Relaxed structures: Pnma YF3(101) on Fm-3m CdF2(111)

1 cell of YF3(101) on 4 of CdF2(111), with [010] along [1-21]; the film is strained by −1.3% and −3.6% in the plane and +2.4% along its normal. The learned potential PET-MAD placed the film on the substrate, for up to three pairs of terminations. DFT then relaxed up to 6 Å on each side of the interface, with the rest of the substrate held and the rest of the film rigid, and the same atoms of each slab alone.

The interface (24 Cd, 120 F and 24 Y atoms), relaxed in r2SCAN+rVV10:
168
Lattice="0 6.5872 0 -7.6063 0 0 0 0 53.76" pbc="T T F"
F -7.605 0.004 6.7
F -3.802 0.004 6.7
F -5.703 3.297 6.7
F -1.9 3.297 6.7
Cd -5.701 1.1 7.479
Cd -1.898 1.1 7.479
Cd -7.603 4.394 7.479
Cd -3.8 4.394 7.479
F -7.604 2.197 8.274
F -3.801 2.197 8.274
F -5.703 5.491 8.274
F -1.899 5.491 8.274
F -5.704 1.099 9.818
F -1.901 1.099 9.818
F -7.605 4.393 9.818
F -3.802 4.393 9.818
Cd -3.803 2.196 10.581
Cd 0.001 2.196 10.581
Cd -5.704 5.489 10.581
Cd -1.901 5.489 10.581
F -3.804 0 11.363
F 0 0 11.363
F -5.705 3.293 11.363
F -1.902 3.293 11.363
F -3.803 2.196 12.902
F 0 2.196 12.902
F -5.705 5.489 12.902
F -1.902 5.489 12.902
Cd -3.803 0 13.678
Cd 0 0 13.678
Cd -5.705 3.294 13.678
Cd -1.902 3.294 13.678
F -5.705 1.098 14.455
F -1.902 1.098 14.455
F -3.803 4.391 14.455
F 0 4.391 14.455
F -3.803 0 16.008
F 0 0 16.008
F -5.705 3.294 16.008
F -1.902 3.294 16.008
Cd -5.705 1.098 16.784
Cd -1.902 1.098 16.784
Cd -3.803 4.391 16.784
Cd 0 4.391 16.784
F -3.803 2.196 17.56
F 0 2.196 17.56
F -5.705 5.489 17.56
F -1.902 5.489 17.56
F -5.712 1.081 19.099
F -1.897 1.102 19.128
F -7.603 4.402 19.107
F -3.798 4.401 19.082
Cd -7.588 2.208 19.908
Cd -3.8 2.206 19.882
Cd -5.727 5.46 19.872
Cd -1.889 5.505 19.863
F -5.665 3.268 20.628
F -1.906 3.349 20.64
F -3.839 6.544 20.614
F -7.59 0.029 20.708
F -3.745 2.153 22.193
F 0.001 2.376 22.21
F -5.798 5.316 22.23
F -1.894 5.573 22.211
Cd -3.902 6.475 22.845
Cd -1.879 3.369 22.957
Cd -0.015 6.556 23.031
Cd -5.645 3.242 23.077
F -5.778 1.024 23.511
F -1.777 1.258 23.8
F -3.712 4.335 23.801
F -0.18 4.463 24.121
F -3.837 0.617 24.888
F -7.579 0.641 25.344
F -5.971 2.864 25.336
F -5.697 5.421 25.549
Y -2.034 0.941 26.041
F -1.499 3.043 26.141
Y -5.586 0.88 26.3
F -1.585 5.406 26.262
Y -7.202 4.243 26.602
F -3.806 2.291 26.735
F -3.744 6.33 27.108
Y -3.128 4.248 27.467
F -7.036 2.181 27.563
F -7.031 6.236 27.65
F -5.33 4.209 27.999
F -1.737 0.986 28.289
F -1.137 4.196 28.566
F -5.172 0.947 28.924
F -3.481 2.961 29.269
F -3.443 5.411 29.36
Y -7.323 0.932 29.52
Y -3.24 0.918 30.098
F -6.728 2.986 30.085
F -6.717 5.458 30.107
F -1.414 2.167 30.51
F -1.396 6.276 30.486
Y -4.913 4.209 30.559
Y -0.796 4.218 31.039
F -4.653 2.159 31.356
F -4.648 6.271 31.359
F -2.965 4.211 31.733
F -6.993 0.924 31.918
F -6.351 4.214 32.367
F -2.773 0.927 32.553
F -1.086 2.982 32.929
F -1.089 5.455 32.927
Y -4.943 0.922 33.245
Y -0.841 0.924 33.728
F -4.314 2.981 33.785
F -4.309 5.46 33.789
F -6.62 2.159 34.173
Y -2.487 4.215 34.23
F -6.625 6.267 34.169
Y -5.991 4.218 34.713
F -2.241 2.159 35.029
F -2.237 6.271 35.032
F -0.553 4.211 35.407
F -4.581 0.924 35.592
F -3.94 4.214 36.041
F -0.362 0.927 36.226
F -6.281 2.982 36.603
F -6.284 5.455 36.6
Y -2.532 0.922 36.919
Y -6.036 0.924 37.401
F -1.903 2.981 37.459
F -1.898 5.46 37.463
F -4.209 2.159 37.847
F -4.214 6.267 37.842
Y -0.076 4.215 37.904
Y -3.579 4.218 38.386
F -7.437 2.159 38.703
F -7.432 6.271 38.706
F -5.748 4.211 39.081
F -2.17 0.924 39.265
F -1.528 4.214 39.715
F -5.557 0.927 39.9
F -3.87 2.982 40.276
F -3.873 5.455 40.274
Y -0.12 0.922 40.593
Y -3.625 0.924 41.075
F -7.098 2.981 41.132
F -7.093 5.46 41.136
F -1.792 2.156 41.547
Y -5.269 4.217 41.541
F -1.792 6.276 41.544
Y -1.201 4.216 42.144
F -5.043 2.157 42.356
F -5.041 6.278 42.358
F -3.348 4.217 42.64
F -7.366 0.925 43.046
F -6.676 4.216 43.41
F -3.164 0.924 43.613
F -1.482 2.997 44.05
F -1.483 5.439 44.049
Y -5.364 0.925 44.185
Y -1.299 0.924 44.883
F -4.572 2.89 44.856
F -4.571 5.548 44.86
F -6.925 2.118 45.411
F -6.924 6.319 45.411
Y -6.291 4.218 45.649
Y -2.754 4.219 45.629
F -2.368 2.199 46.307
F -2.37 6.24 46.306
F -0.648 4.217 46.514
F -4.615 4.22 47.031

The strained slab of Pnma YF3(101) alone (72 F and 24 Y atoms), relaxed in r2SCAN+rVV10:
96
Lattice="0 6.5872 0 -7.6063 0 0 0 0 35.84" pbc="T T F"
F -3.925 0.925 6.74
F -0.258 0.927 7.257
F -6.153 2.944 7.451
F -6.153 5.495 7.451
Y -5.77 0.926 8.124
Y -2.233 0.926 8.085
F -1.588 3.024 8.343
F -1.587 5.416 8.344
F -3.943 2.259 8.89
Y -7.223 4.22 8.867
F -3.943 6.181 8.89
Y -3.154 4.22 9.569
F -7.036 2.15 9.702
F -7.037 6.289 9.703
F -5.356 4.219 10.135
F -1.857 0.926 10.32
F -1.15 4.221 10.7
F -5.163 0.926 11.102
F -3.481 2.986 11.391
F -3.48 5.452 11.393
Y -7.311 0.926 11.6
Y -3.246 0.926 12.206
F -6.725 2.989 12.195
F -6.723 5.452 12.197
F -1.402 2.168 12.572
F -1.403 6.272 12.571
Y -4.912 4.218 12.668
Y -0.793 4.221 13.149
F -4.65 2.161 13.466
F -4.646 6.273 13.469
F -2.962 4.213 13.843
F -6.99 0.926 14.028
F -6.348 4.217 14.477
F -2.771 0.93 14.663
F -1.084 2.985 15.039
F -1.087 5.457 15.037
Y -4.941 0.924 15.355
Y -0.839 0.926 15.838
F -4.311 2.984 15.895
F -4.307 5.463 15.899
F -6.617 2.161 16.283
Y -2.485 4.218 16.34
F -6.622 6.27 16.279
Y -5.988 4.221 16.823
F -2.239 2.161 17.139
F -2.234 6.273 17.142
F -0.551 4.213 17.517
F -4.579 0.926 17.702
F -3.937 4.217 18.151
F -0.36 0.93 18.336
F -6.279 2.985 18.713
F -6.282 5.457 18.71
Y -2.529 0.924 19.029
Y -6.034 0.926 19.511
F -1.9 2.984 19.569
F -1.895 5.463 19.573
F -4.206 2.161 19.957
Y -0.073 4.218 20.014
F -4.211 6.27 19.952
Y -3.577 4.221 20.496
F -7.434 2.161 20.813
F -7.429 6.273 20.816
F -5.746 4.213 21.191
F -2.168 0.926 21.375
F -1.526 4.217 21.825
F -5.555 0.93 22.01
F -3.867 2.985 22.387
F -3.87 5.457 22.384
Y -0.118 0.924 22.703
Y -3.623 0.926 23.185
F -7.095 2.984 23.242
F -7.09 5.463 23.247
F -1.789 2.158 23.657
Y -5.267 4.22 23.651
F -1.79 6.278 23.654
Y -1.199 4.219 24.254
F -5.041 2.16 24.466
F -5.038 6.28 24.468
F -3.345 4.22 24.75
F -7.364 0.928 25.156
F -6.674 4.218 25.52
F -3.161 0.926 25.723
F -1.479 2.999 26.16
F -1.48 5.442 26.159
Y -5.362 0.927 26.295
Y -1.296 0.927 26.993
F -4.57 2.893 26.966
F -4.569 5.551 26.97
F -6.923 2.121 27.521
F -6.922 6.321 27.521
Y -2.752 4.222 27.739
Y -6.288 4.221 27.759
F -2.365 2.201 28.417
F -2.367 6.242 28.416
F -0.646 4.219 28.624
F -4.613 4.222 29.141
